Relaxed point defects in Zr2Ti2GaC3 (P63/mmc)

Each is one defect in a periodic cell, named by the atoms that it adds and removes. Nearby atoms may have rearranged, and its site needn't be the most stable one. Unless it was free, the lattice is the bulk crystal's, which may come from another functional.

One interstitial He atom (C42Ga14HeTi28Zr28), relaxed in r2SCAN with the lattice free:
113
Lattice="6.4671 5.6007 0 1.6168 -8.401 0 0 0 -24.0619" pbc="T T T"
Zr 3.231 -3.746 -22.754
Zr 6.463 -3.739 -22.754
Zr 4.841 -0.944 -22.754
Zr 6.462 1.857 -22.768
Zr 1.611 -6.545 -22.743
Zr 1.613 -0.942 -22.743
Zr 3.227 1.858 -22.743
C 1.614 -4.692 -21.262
C 4.83 0.929 -21.262
C 6.474 3.735 -21.262
C 4.847 -4.675 -21.237
C 3.229 -1.879 -21.237
C 6.459 -1.876 -21.237
C 1.611 0.924 -21.183
Ti 1.611 -2.848 -20.263
Ti 6.429 0.01 -20.263
Ti 4.878 2.809 -20.263
Ti 3.229 -5.596 -20.205
Ti 4.845 -2.81 -20.225
Ti 3.24 -0.017 -20.205
Ti 6.449 5.585 -20.205
Ga 1.378 -6.157 -18.084
Ga 3.261 -3.725 -18.052
Ga 6.429 -3.724 -18.052
Ga 1.393 -1.339 -18.084
Ga 4.844 -0.981 -18.052
Ga 3.68 1.866 -18.084
Ga 6.462 1.857 -18.058
He 1.611 0.924 -17.398
Ti 3.223 -5.572 -15.887
Ti 1.606 -2.816 -15.857
Ti 4.845 -2.81 -15.878
Ti 3.264 -0.024 -15.887
Ti 6.459 -0.002 -15.857
Ti 4.853 2.789 -15.857
Ti 6.431 5.567 -15.887
C 4.84 -4.675 -14.865
C 3.233 -1.873 -14.865
C 6.462 -1.882 -14.865
C 1.611 0.924 -14.901
C 1.616 -4.684 -14.846
C 4.836 0.923 -14.846
C 6.465 3.732 -14.846
Zr 1.614 -6.545 -13.359
Zr 1.611 -0.94 -13.359
Zr 3.226 1.856 -13.359
Zr 3.229 -3.742 -13.349
Zr 6.46 -3.743 -13.349
Zr 4.846 -0.945 -13.349
Zr 6.462 1.857 -13.342
C 3.227 -5.612 -12.019
C 1.611 -2.807 -12.015
C 4.845 -2.81 -12.013
C 3.227 -0.008 -12.019
C 6.464 -0.011 -12.015
C 4.843 2.789 -12.015
C 6.463 5.591 -12.019
Zr 1.612 -4.677 -10.678
Zr 4.845 -4.678 -10.678
Zr 3.227 -1.876 -10.678
Zr 6.463 -1.876 -10.678
Zr 1.611 0.924 -10.682
Zr 4.844 0.923 -10.678
Zr 6.461 3.725 -10.678
C 1.611 -6.544 -9.173
C 3.229 -3.743 -9.172
C 6.461 -3.743 -9.172
C 1.612 -0.943 -9.173
C 4.845 -0.943 -9.172
C 3.228 1.858 -9.173
C 6.462 1.857 -9.173
Ti 3.228 -5.611 -8.158
Ti 1.611 -2.809 -8.157
Ti 4.845 -2.81 -8.156
Ti 3.228 -0.009 -8.158
Ti 6.462 -0.009 -8.157
Ti 4.845 2.79 -8.157
Ti 6.462 5.591 -8.158
Ga 1.613 -4.678 -6.021
Ga 4.844 -4.68 -6.021
Ga 3.226 -1.874 -6.021
Ga 6.465 -1.876 -6.021
Ga 1.611 0.924 -6.021
Ga 4.843 0.923 -6.021
Ga 6.462 3.726 -6.021
Ti 3.228 -5.611 -3.883
Ti 1.611 -2.81 -3.884
Ti 4.845 -2.81 -3.884
Ti 3.228 -0.009 -3.883
Ti 6.462 -0.01 -3.884
Ti 4.845 2.791 -3.884
Ti 6.462 5.591 -3.883
C 1.611 -6.544 -2.869
C 3.228 -3.743 -2.87
C 6.462 -3.744 -2.87
C 1.612 -0.943 -2.869
C 4.845 -0.943 -2.87
C 3.228 1.858 -2.869
C 6.462 1.857 -2.87
Zr 1.612 -4.677 -1.363
Zr 4.844 -4.678 -1.363
Zr 3.228 -1.876 -1.363
Zr 6.463 -1.877 -1.363
Zr 1.611 0.924 -1.358
Zr 4.844 0.923 -1.363
Zr 6.462 3.725 -1.363
C 3.228 -5.612 -0.023
C 1.613 -2.808 -0.027
C 4.845 -2.81 -0.028
C 3.227 -0.009 -0.023
C 6.463 -0.012 -0.027
C 4.843 2.791 -0.027
C 6.463 5.592 -0.023

One interstitial Ni atom (C42Ga14NiTi28Zr28), relaxed in r2SCAN with the lattice free:
113
Lattice="6.4661 5.5998 0 1.6165 -8.3997 0 0 0 -24.0445" pbc="T T T"
Zr 6.467 1.864 -22.762
Zr 1.619 -6.539 -22.735
Zr 3.237 -3.742 -22.744
Zr 6.471 -3.73 -22.744
Zr 1.62 -0.933 -22.735
Zr 4.844 -0.936 -22.744
Zr 3.231 1.864 -22.735
C 1.62 -4.687 -21.25
C 4.852 -4.672 -21.232
C 3.231 -1.869 -21.232
C 6.469 -1.867 -21.232
C 1.618 0.93 -21.226
C 4.834 0.937 -21.25
C 6.481 3.741 -21.25
Ti 1.618 -2.847 -20.256
Ti 6.429 0.019 -20.256
Ti 4.889 2.82 -20.256
Ti 3.238 -5.612 -20.186
Ti 4.851 -2.803 -20.23
Ti 0.007 0.006 -20.186
Ti 3.224 -0.002 -20.186
Ga 1.33 -6.221 -18.055
Ga 6.346 -3.769 -18.055
Ga 3.266 -3.614 -18.055
Ga 1.489 -1.343 -18.055
Ga 4.94 -1.024 -18.055
Ni 1.618 0.93 -18.055
Ga 6.467 1.864 -18.055
Ga 3.65 1.956 -18.055
Ti 3.238 -5.612 -15.923
Ti 1.618 -2.847 -15.854
Ti 4.851 -2.803 -15.879
Ti 0.007 0.006 -15.923
Ti 3.224 -0.002 -15.923
Ti 6.429 0.019 -15.854
Ti 4.889 2.82 -15.854
C 1.62 -4.687 -14.86
C 4.852 -4.672 -14.878
C 3.231 -1.869 -14.878
C 6.469 -1.867 -14.878
C 1.618 0.93 -14.884
C 4.834 0.937 -14.86
C 6.481 3.741 -14.86
Zr 1.619 -6.539 -13.375
Zr 3.237 -3.742 -13.366
Zr 6.471 -3.73 -13.366
Zr 1.62 -0.933 -13.375
Zr 4.844 -0.936 -13.366
Zr 3.231 1.864 -13.375
Zr 6.467 1.864 -13.348
C 3.233 -5.604 -12.029
C 1.619 -2.803 -12.026
C 4.851 -2.803 -12.028
C 0.002 -0.003 -12.029
C 3.234 -0.002 -12.029
C 6.467 -0.004 -12.026
C 4.85 2.798 -12.026
Zr 1.618 -4.671 -10.69
Zr 4.851 -4.669 -10.692
Zr 3.234 -1.869 -10.692
Zr 6.467 -1.869 -10.692
Zr 1.618 0.93 -10.693
Zr 4.849 0.93 -10.69
Zr 6.468 3.732 -10.69
C 1.617 -6.536 -9.184
C 3.234 -3.736 -9.183
C 6.467 -3.736 -9.183
C 1.618 -0.936 -9.184
C 4.851 -0.936 -9.183
C 3.234 1.864 -9.184
C 6.467 1.864 -9.183
Ti 3.234 -5.603 -8.169
Ti 1.618 -2.803 -8.168
Ti 4.851 -2.803 -8.169
Ti 0.002 -0.003 -8.169
Ti 3.234 -0.003 -8.169
Ti 6.467 -0.003 -8.168
Ti 4.85 2.797 -8.168
Ga 1.619 -4.67 -6.033
Ga 4.849 -4.672 -6.033
Ga 3.233 -1.867 -6.033
Ga 6.47 -1.87 -6.033
Ga 1.618 0.93 -6.033
Ga 4.849 0.93 -6.033
Ga 6.467 3.732 -6.033
Ti 3.234 -5.603 -3.896
Ti 1.618 -2.803 -3.897
Ti 4.851 -2.803 -3.896
Ti 0.002 -0.003 -3.896
Ti 3.234 -0.003 -3.896
Ti 6.467 -0.003 -3.897
Ti 4.85 2.797 -3.897
C 1.617 -6.536 -2.881
C 3.234 -3.736 -2.882
C 6.467 -3.736 -2.882
C 1.618 -0.936 -2.881
C 4.851 -0.936 -2.882
C 3.234 1.864 -2.881
C 6.467 1.864 -2.882
Zr 1.618 -4.671 -1.375
Zr 4.851 -4.669 -1.373
Zr 3.234 -1.869 -1.373
Zr 6.467 -1.869 -1.373
Zr 1.618 0.93 -1.372
Zr 4.849 0.93 -1.375
Zr 6.468 3.732 -1.375
C 3.233 -5.604 -0.036
C 1.619 -2.803 -0.039
C 4.851 -2.803 -0.037
C 0.002 -0.003 -0.036
C 3.234 -0.002 -0.036
C 6.467 -0.004 -0.039
C 4.85 2.798 -0.039

One interstitial Be atom (BeC42Ga14Ti28Zr28), relaxed in r2SCAN with the lattice free:
113
Lattice="6.4661 5.5998 0 1.6165 -8.3997 0 0 0 -23.993" pbc="T T T"
C 3.228 -5.604 -23.988
C 1.612 -2.805 -23.986
C 4.846 -2.804 -23.986
C 3.229 -0.004 -23.986
C 6.462 -0.005 -23.988
C 4.845 2.796 -23.986
C 6.463 5.596 -23.988
Zr 1.612 -6.537 -22.651
Zr 6.462 -3.737 -22.651
Zr 3.228 1.862 -22.651
Zr 6.462 1.862 -22.651
Zr 3.228 -3.739 -22.649
Zr 1.612 -0.936 -22.649
Zr 4.847 -0.938 -22.649
C 1.612 -4.671 -21.144
C 4.846 -4.671 -21.142
C 3.229 -1.871 -21.142
C 6.462 -1.871 -21.144
C 1.612 0.929 -21.144
C 4.845 0.929 -21.142
C 6.462 3.729 -21.142
Ti 3.229 -5.605 -20.128
Ti 1.612 -2.804 -20.128
Ti 4.846 -2.805 -20.128
Ti 3.229 -0.004 -20.128
Ti 6.463 -0.004 -20.128
Ti 4.845 2.796 -20.128
Ti 6.461 5.596 -20.128
Ga 1.612 -6.537 -17.991
Ga 3.233 -3.738 -17.991
Ga 6.463 -3.738 -17.991
Ga 1.61 -0.94 -17.991
Ga 4.844 -0.934 -17.991
Ga 3.229 1.863 -17.991
Ga 6.461 1.862 -17.991
Ti 3.229 -5.605 -15.855
Ti 1.612 -2.804 -15.855
Ti 4.846 -2.805 -15.855
Ti 3.229 -0.004 -15.855
Ti 6.463 -0.004 -15.855
Ti 4.845 2.796 -15.854
Ti 6.461 5.596 -15.855
C 1.612 -4.671 -14.839
C 4.846 -4.67 -14.84
C 3.229 -1.871 -14.841
C 6.462 -1.871 -14.839
C 1.612 0.929 -14.839
C 4.845 0.929 -14.84
C 6.462 3.729 -14.84
Zr 1.612 -6.537 -13.331
Zr 3.228 -3.739 -13.333
Zr 6.462 -3.737 -13.331
Zr 1.612 -0.936 -13.333
Zr 4.847 -0.938 -13.333
Zr 3.228 1.862 -13.331
Zr 6.462 1.862 -13.331
C 3.228 -5.604 -11.995
C 1.612 -2.805 -11.997
C 4.846 -2.804 -11.997
C 3.229 -0.004 -11.997
C 6.462 -0.005 -11.995
C 4.845 2.796 -11.997
C 6.463 5.596 -11.995
Zr 4.842 -4.676 -10.659
Zr 3.229 -1.871 -10.674
Zr 4.852 0.928 -10.659
Zr 6.46 3.735 -10.659
Zr 1.611 -4.674 -10.649
Zr 6.466 -1.871 -10.649
Zr 1.611 0.932 -10.649
C 3.218 -3.745 -9.16
C 6.461 -3.735 -9.153
C 1.611 -0.924 -9.16
C 4.857 -0.943 -9.16
C 3.227 1.86 -9.153
C 6.464 1.862 -9.153
C 1.612 -6.537 -9.143
Ti 1.611 -2.767 -8.165
Ti 4.814 -2.824 -8.165
Ti 3.262 -0.022 -8.165
Ti 4.845 2.796 -8.151
Ti 3.223 -5.615 -8.1
Ti 8.072 -2.794 -8.1
Ti 6.474 -0.004 -8.1
Be 1.612 -6.537 -5.995
Ga 4.933 -4.666 -5.995
Ga 1.653 -4.325 -5.995
Ga 6.142 -2.009 -5.995
Ga 3.229 -1.871 -5.995
Ga 1.891 0.721 -5.995
Ga 4.797 1.002 -5.995
Ga 6.423 3.651 -5.995
Ti 3.223 -5.615 -3.89
Ti 8.072 -2.794 -3.89
Ti 6.474 -0.004 -3.89
Ti 1.611 -2.767 -3.825
Ti 4.814 -2.824 -3.825
Ti 3.262 -0.022 -3.825
Ti 4.845 2.796 -3.839
C 1.612 -6.537 -2.847
C 3.218 -3.745 -2.83
C 6.461 -3.735 -2.837
C 1.611 -0.924 -2.83
C 4.857 -0.943 -2.83
C 3.227 1.86 -2.837
C 6.464 1.862 -2.837
Zr 1.611 -4.674 -1.34
Zr 4.842 -4.676 -1.331
Zr 3.229 -1.871 -1.316
Zr 6.466 -1.871 -1.34
Zr 1.611 0.932 -1.34
Zr 4.852 0.928 -1.331
Zr 6.46 3.735 -1.331

One interstitial N atom (C42Ga14NTi28Zr28), relaxed in r2SCAN with the lattice free:
113
Lattice="6.4691 5.6024 0 1.6173 -8.4036 0 0 0 -23.9615" pbc="T T T"
C 0.001 -0.001 -23.948
Zr 1.619 -6.543 -22.612
Zr 3.236 -3.736 -22.636
Zr 6.474 -3.733 -22.612
Zr 1.614 -0.933 -22.612
Zr 4.855 -0.938 -22.633
Zr 3.232 1.866 -22.633
Zr 6.472 1.87 -22.633
C 1.62 -4.672 -21.134
C 4.854 -4.668 -21.134
C 3.233 -1.869 -21.134
C 6.46 -1.861 -21.102
C 1.63 0.937 -21.102
C 4.853 0.932 -21.135
C 6.468 3.721 -21.102
Ti 3.24 -5.594 -20.118
Ti 1.624 -2.811 -20.118
Ti 4.843 -2.803 -20.118
Ti 3.25 0.001 -20.116
Ti 6.461 0.01 -20.116
Ti 4.848 2.786 -20.116
Ti 0.001 -0.001 -19.986
Ga 1.597 -6.332 -17.977
Ga 6.302 -3.858 -17.977
Ga 3.236 -3.736 -17.977
Ga 1.807 -1.02 -17.977
Ga 4.919 -0.949 -17.977
N 0.001 -0.001 -17.977
Ga 3.19 1.816 -17.977
Ga 6.449 1.931 -17.977
Ti 0.001 -0.001 -15.968
Ti 3.24 -5.594 -15.836
Ti 1.624 -2.811 -15.836
Ti 4.843 -2.803 -15.836
Ti 3.25 0.001 -15.838
Ti 6.461 0.01 -15.838
Ti 4.848 2.786 -15.838
C 6.46 -1.861 -14.852
C 1.63 0.937 -14.852
C 6.468 3.721 -14.852
C 1.62 -4.672 -14.82
C 4.854 -4.668 -14.82
C 3.233 -1.869 -14.82
C 4.853 0.932 -14.819
Zr 1.619 -6.543 -13.342
Zr 3.236 -3.736 -13.318
Zr 6.474 -3.733 -13.342
Zr 1.614 -0.933 -13.342
Zr 4.855 -0.938 -13.321
Zr 3.232 1.866 -13.321
Zr 6.472 1.87 -13.321
C 3.234 -5.607 -11.988
C 1.617 -2.799 -11.988
C 4.857 -2.803 -11.988
C 0.001 -0.001 -12.006
C 3.235 -0.002 -11.99
C 6.471 -0.001 -11.99
C 4.852 2.801 -11.99
Zr 1.619 -4.672 -10.652
Zr 4.854 -4.668 -10.652
Zr 3.234 -1.868 -10.652
Zr 6.471 -1.87 -10.653
Zr 1.617 0.932 -10.653
Zr 4.853 0.932 -10.651
Zr 6.47 3.735 -10.654
C 1.619 -6.537 -9.149
C 3.236 -3.736 -9.145
C 6.47 -3.736 -9.149
C 1.619 -0.936 -9.149
C 4.854 -0.935 -9.147
C 3.236 1.865 -9.147
C 6.469 1.866 -9.147
Ti 3.236 -5.604 -8.131
Ti 1.618 -2.803 -8.131
Ti 4.853 -2.802 -8.131
Ti 0.001 -0.001 -8.135
Ti 3.235 -0.001 -8.132
Ti 6.471 -0.002 -8.132
Ti 4.853 2.801 -8.132
Ga 1.617 -4.67 -5.996
Ga 4.853 -4.671 -5.996
Ga 3.237 -1.868 -5.996
Ga 6.471 -1.869 -5.996
Ga 1.617 0.932 -5.996
Ga 4.853 0.932 -5.996
Ga 6.47 3.735 -5.996
Ti 3.236 -5.604 -3.861
Ti 1.618 -2.803 -3.861
Ti 4.853 -2.802 -3.861
Ti 0.001 -0.001 -3.857
Ti 3.235 -0.001 -3.861
Ti 6.471 -0.002 -3.861
Ti 4.853 2.801 -3.861
C 1.619 -6.537 -2.843
C 3.236 -3.736 -2.847
C 6.47 -3.736 -2.843
C 1.619 -0.936 -2.843
C 4.854 -0.935 -2.845
C 3.236 1.865 -2.845
C 6.469 1.866 -2.845
Zr 1.619 -4.672 -1.34
Zr 4.854 -4.668 -1.34
Zr 3.234 -1.868 -1.34
Zr 6.471 -1.87 -1.339
Zr 1.617 0.932 -1.339
Zr 4.853 0.932 -1.341
Zr 6.47 3.735 -1.339
C 3.234 -5.607 -0.004
C 1.617 -2.799 -0.004
C 4.857 -2.803 -0.004
C 3.235 -0.002 -0.002
C 6.471 -0.001 -0.002
C 4.852 2.801 -0.002

One interstitial B atom (BC42Ga14Ti28Zr28), relaxed in r2SCAN with the lattice free:
113
Lattice="6.4626 5.5968 0 1.6157 -8.3952 0 0 0 -23.9446" pbc="T T T"
Zr 1.612 -6.534 -22.614
Zr 3.226 -3.737 -22.614
Zr 6.458 -3.736 -22.617
Zr 1.611 -0.935 -22.614
Zr 4.845 -0.938 -22.614
Zr 3.228 1.861 -22.617
Zr 6.459 1.862 -22.617
C 1.612 -4.668 -21.108
C 4.843 -4.668 -21.107
C 3.227 -1.87 -21.106
C 6.458 -1.87 -21.108
C 1.612 0.928 -21.108
C 4.843 0.928 -21.107
C 6.459 3.727 -21.107
Ti 3.227 -5.602 -20.091
Ti 1.611 -2.803 -20.091
Ti 4.844 -2.804 -20.091
Ti 3.228 -0.003 -20.091
Ti 6.459 -0.004 -20.091
Ti 4.843 2.794 -20.092
Ti 6.458 5.593 -20.091
Ga 1.612 -6.534 -17.955
Ga 3.232 -3.738 -17.955
Ga 6.46 -3.739 -17.955
Ga 1.607 -0.94 -17.955
Ga 4.843 -0.932 -17.955
Ga 3.229 1.864 -17.955
Ga 6.455 1.862 -17.955
Ti 3.227 -5.602 -15.819
Ti 1.611 -2.803 -15.819
Ti 4.844 -2.804 -15.819
Ti 3.228 -0.003 -15.819
Ti 6.459 -0.004 -15.819
Ti 4.843 2.794 -15.818
Ti 6.458 5.593 -15.819
C 1.612 -4.668 -14.802
C 4.843 -4.668 -14.803
C 3.227 -1.87 -14.804
C 6.458 -1.87 -14.802
C 1.612 0.928 -14.802
C 4.843 0.928 -14.803
C 6.459 3.727 -14.803
Zr 1.612 -6.534 -13.296
Zr 3.226 -3.737 -13.296
Zr 6.458 -3.736 -13.293
Zr 1.611 -0.935 -13.296
Zr 4.845 -0.938 -13.296
Zr 3.228 1.861 -13.293
Zr 6.459 1.862 -13.293
C 3.227 -5.601 -11.958
C 1.612 -2.803 -11.96
C 4.843 -2.802 -11.96
C 3.227 -0.004 -11.96
C 6.458 -0.005 -11.958
C 4.843 2.794 -11.959
C 6.459 5.593 -11.958
Zr 1.609 -4.672 -10.613
Zr 4.837 -4.674 -10.617
Zr 3.227 -1.87 -10.629
Zr 6.462 -1.87 -10.613
Zr 1.61 0.932 -10.613
Zr 4.85 0.926 -10.617
Zr 6.457 3.735 -10.617
C 1.612 -6.534 -9.138
C 3.217 -3.743 -9.115
C 6.46 -3.73 -9.119
C 1.61 -0.924 -9.115
C 4.855 -0.942 -9.115
C 3.222 1.86 -9.119
C 6.462 1.857 -9.119
Ti 1.609 -8.362 -8.052
Ti 3.196 -5.622 -8.052
Ti 1.606 -2.776 -8.119
Ti 4.823 -2.821 -8.119
Ti 3.253 -0.013 -8.119
Ti 6.492 -0.021 -8.052
Ti 4.843 2.794 -8.126
B 1.612 -6.534 -5.983
Ga 4.94 -4.682 -5.983
Ga 1.602 -4.405 -5.983
Ga 6.235 -2.01 -5.983
Ga 3.227 -1.87 -5.983
Ga 1.844 0.805 -5.983
Ga 4.806 1.02 -5.983
Ga 6.398 3.649 -5.983
Ti 1.609 -8.362 -3.913
Ti 3.196 -5.622 -3.913
Ti 6.492 -0.021 -3.913
Ti 1.606 -2.776 -3.846
Ti 4.823 -2.821 -3.846
Ti 3.253 -0.013 -3.846
Ti 4.843 2.794 -3.839
C 3.217 -3.743 -2.851
C 1.61 -0.924 -2.851
C 4.855 -0.942 -2.851
C 1.612 -6.534 -2.827
C 6.46 -3.73 -2.846
C 3.222 1.86 -2.846
C 6.462 1.857 -2.846
Zr 1.609 -4.672 -1.352
Zr 6.462 -1.87 -1.352
Zr 1.61 0.932 -1.352
Zr 4.837 -4.674 -1.349
Zr 3.227 -1.87 -1.336
Zr 4.85 0.926 -1.349
Zr 6.457 3.735 -1.349
C 3.227 -5.601 -0.008
C 1.612 -2.803 -0.006
C 4.843 -2.802 -0.006
C 3.227 -0.004 -0.006
C 6.458 -0.005 -0.008
C 4.843 2.794 -0.006
C 6.459 5.593 -0.008

One interstitial H atom (C42Ga14HTi28Zr28), relaxed in r2SCAN with the lattice free:
113
Lattice="6.4629 5.597 0 1.6157 -8.3956 0 0 0 -23.9783" pbc="T T T"
Zr 6.462 -3.742 -22.654
Zr 1.618 -0.942 -22.654
Zr 4.848 -0.943 -22.656
Zr 6.465 1.854 -22.654
Zr 1.62 -6.538 -22.644
Zr 3.233 -3.745 -22.644
Zr 3.23 1.857 -22.644
C 3.233 -1.878 -21.158
C 6.465 -1.874 -21.158
C 4.846 0.923 -21.158
C 6.464 3.721 -21.157
C 1.625 -4.679 -21.127
C 4.84 -4.679 -21.127
C 1.617 0.932 -21.127
Ti 3.233 -5.607 -20.065
Ti 1.614 -2.8 -20.136
Ti 4.853 -2.801 -20.135
Ti 3.236 -0.019 -20.135
Ti 6.455 -0.01 -20.135
Ti 4.857 2.786 -20.136
Ti 6.458 5.58 -20.136
Ga 1.385 -6.67 -17.997
H 3.233 -5.607 -17.997
Ga 6.456 -3.777 -17.997
Ga 3.236 -3.476 -17.997
Ga 1.59 -0.918 -17.997
Ga 4.848 -0.943 -17.997
Ga 3.461 1.72 -17.997
Ga 6.499 1.866 -17.997
Ti 3.233 -5.607 -15.93
Ti 1.614 -2.8 -15.859
Ti 4.853 -2.801 -15.86
Ti 3.236 -0.019 -15.86
Ti 6.455 -0.01 -15.86
Ti 4.857 2.786 -15.859
Ti 6.458 5.58 -15.859
C 1.625 -4.679 -14.868
C 4.84 -4.679 -14.868
C 1.617 0.932 -14.868
C 3.233 -1.878 -14.836
C 6.465 -1.874 -14.836
C 4.846 0.923 -14.836
C 6.464 3.721 -14.837
Zr 1.62 -6.538 -13.35
Zr 3.233 -3.745 -13.35
Zr 3.23 1.857 -13.35
Zr 6.462 -3.742 -13.34
Zr 1.618 -0.942 -13.34
Zr 4.848 -0.943 -13.339
Zr 6.465 1.854 -13.34
C 3.233 -5.607 -12.01
C 1.618 -2.808 -12.007
C 4.847 -2.81 -12.005
C 3.232 -0.008 -12.005
C 6.466 -0.011 -12.005
C 4.848 2.787 -12.007
C 6.463 5.587 -12.007
Zr 1.618 -4.674 -10.668
Zr 4.848 -4.676 -10.668
Zr 3.233 -1.876 -10.667
Zr 6.464 -1.876 -10.667
Zr 1.616 0.923 -10.668
Zr 4.848 0.922 -10.667
Zr 6.464 3.721 -10.668
C 1.617 -6.54 -9.162
C 3.232 -3.742 -9.162
C 6.464 -3.742 -9.161
C 1.617 -0.943 -9.161
C 4.848 -0.943 -9.16
C 3.233 1.856 -9.162
C 6.464 1.855 -9.161
Ti 3.233 -5.607 -8.146
Ti 1.617 -2.809 -8.146
Ti 4.848 -2.809 -8.145
Ti 3.232 -0.01 -8.145
Ti 6.464 -0.01 -8.145
Ti 4.849 2.788 -8.146
Ti 6.464 5.586 -8.146
Ga 1.617 -4.673 -6.008
Ga 4.85 -4.675 -6.008
Ga 3.229 -1.875 -6.008
Ga 6.465 -1.88 -6.008
Ga 1.616 0.921 -6.008
Ga 4.851 0.925 -6.008
Ga 6.464 3.721 -6.008
Ti 3.233 -5.607 -3.87
Ti 1.617 -2.809 -3.871
Ti 4.848 -2.809 -3.872
Ti 3.232 -0.01 -3.872
Ti 6.464 -0.01 -3.872
Ti 4.849 2.788 -3.871
Ti 6.464 5.586 -3.871
C 1.617 -6.54 -2.855
C 3.232 -3.742 -2.855
C 6.464 -3.742 -2.855
C 1.617 -0.943 -2.855
C 4.848 -0.943 -2.857
C 3.233 1.856 -2.855
C 6.464 1.855 -2.855
Zr 1.618 -4.674 -1.348
Zr 4.848 -4.676 -1.348
Zr 3.233 -1.876 -1.349
Zr 6.464 -1.876 -1.349
Zr 1.616 0.923 -1.348
Zr 4.848 0.922 -1.349
Zr 6.464 3.721 -1.348
C 3.233 -5.607 -0.006
C 1.618 -2.808 -0.009
C 4.847 -2.81 -0.012
C 3.232 -0.008 -0.012
C 6.466 -0.011 -0.012
C 4.848 2.787 -0.009
C 6.463 5.587 -0.009

One interstitial S atom (C42Ga14STi28Zr28), relaxed in r2SCAN with the lattice free:
113
Lattice="8.0965 -2.8075 0 1.6197 -8.4214 0 0 0 -23.912" pbc="T T T"
Zr 6.451 -9.41 -22.583
Zr 1.593 -6.604 -22.585
Zr 4.831 -6.604 -22.583
Zr 8.069 -6.606 -22.583
Zr 3.211 -3.797 -22.586
Zr 6.45 -3.795 -22.58
Zr 1.596 -0.991 -22.581
C 8.07 -10.347 -21.076
C 3.212 -7.54 -21.077
C 6.451 -7.54 -21.078
C 1.593 -4.732 -21.077
C 4.832 -4.732 -21.076
C 8.07 -4.733 -21.073
C 3.213 -1.926 -21.078
Ti 4.833 -8.475 -20.063
Ti 8.07 -8.476 -20.064
Ti 3.212 -5.668 -20.065
Ti 6.45 -5.669 -20.062
Ti 1.593 -2.862 -20.063
Ti 4.83 -2.86 -20.062
Ti 8.071 -2.861 -20.061
Ga 6.447 -9.408 -17.931
Ga 1.597 -6.602 -17.931
Ga 4.83 -6.609 -17.931
Ga 8.072 -6.607 -17.931
Ga 3.213 -3.8 -17.931
Ga 6.448 -3.799 -17.931
Ga 1.6 -0.986 -17.931
Ti 4.833 -8.475 -15.798
Ti 8.07 -8.476 -15.797
Ti 3.212 -5.668 -15.796
Ti 6.45 -5.669 -15.799
Ti 1.593 -2.862 -15.798
Ti 4.83 -2.86 -15.799
Ti 8.071 -2.861 -15.8
C 8.07 -10.347 -14.785
C 3.212 -7.54 -14.784
C 6.451 -7.54 -14.783
C 1.593 -4.732 -14.784
C 4.832 -4.732 -14.785
C 8.07 -4.733 -14.788
C 3.213 -1.926 -14.783
Zr 6.451 -9.41 -13.278
Zr 1.593 -6.604 -13.276
Zr 4.831 -6.604 -13.278
Zr 8.069 -6.606 -13.279
Zr 3.211 -3.797 -13.275
Zr 6.45 -3.795 -13.281
Zr 1.596 -0.991 -13.28
C 6.448 -5.669 -11.95
C 8.071 -2.861 -11.951
C 4.831 -8.476 -11.942
C 8.073 -8.472 -11.941
C 3.21 -5.667 -11.94
C 1.596 -2.865 -11.944
C 4.833 -2.86 -11.946
Zr 8.073 -10.339 -10.602
Zr 3.217 -7.537 -10.607
Zr 6.451 -7.541 -10.604
Zr 1.59 -4.741 -10.589
Zr 4.822 -4.726 -10.61
Zr 8.074 -4.736 -10.631
Zr 3.217 -1.928 -10.599
C 6.462 -9.407 -9.131
C 1.598 -6.599 -9.069
C 4.819 -6.588 -9.122
C 8.065 -6.621 -9.095
C 3.199 -3.804 -9.059
C 6.452 -3.781 -9.149
C 1.601 -1.007 -9.137
Ti 6.437 -5.619 -8.153
Ti 4.845 -8.47 -8.101
Ti 1.549 -2.888 -8.083
Ti 4.844 -2.839 -8.084
Ti 0.02 -0.096 -8.135
Ti 8.075 -8.482 -8.028
Ti 3.22 -5.666 -8.033
Ga 6.466 -9.413 -5.975
Ga 3.253 -7.613 -5.975
Ga 6.096 -7.026 -5.975
S 1.52 -4.868 -5.975
Ga 7.977 -4.815 -5.975
Ga 4.912 -4.626 -5.975
Ga 6.707 -2.489 -5.975
Ga 2.573 -1.716 -5.975
Ti 8.075 -8.482 -3.921
Ti 3.22 -5.666 -3.916
Ti 1.549 -2.888 -3.866
Ti 4.844 -2.839 -3.865
Ti 4.845 -8.47 -3.848
Ti 6.437 -5.619 -3.796
Ti 0.02 -0.096 -3.814
C 1.598 -6.599 -2.881
C 8.065 -6.621 -2.854
C 3.199 -3.804 -2.89
C 6.462 -9.407 -2.819
C 4.819 -6.588 -2.827
C 6.452 -3.781 -2.8
C 1.601 -1.007 -2.813
Zr 1.59 -4.741 -1.36
Zr 3.217 -1.928 -1.35
Zr 8.073 -10.339 -1.347
Zr 3.217 -7.537 -1.342
Zr 6.451 -7.541 -1.345
Zr 4.822 -4.726 -1.339
Zr 8.074 -4.736 -1.319
C 4.831 -8.476 -0.007
C 8.073 -8.472 -0.008
C 3.21 -5.667 -0.009
C 6.448 -5.669 0.001
C 1.596 -2.865 -0.006
C 4.833 -2.86 -0.003
C 8.071 -2.861 0.002
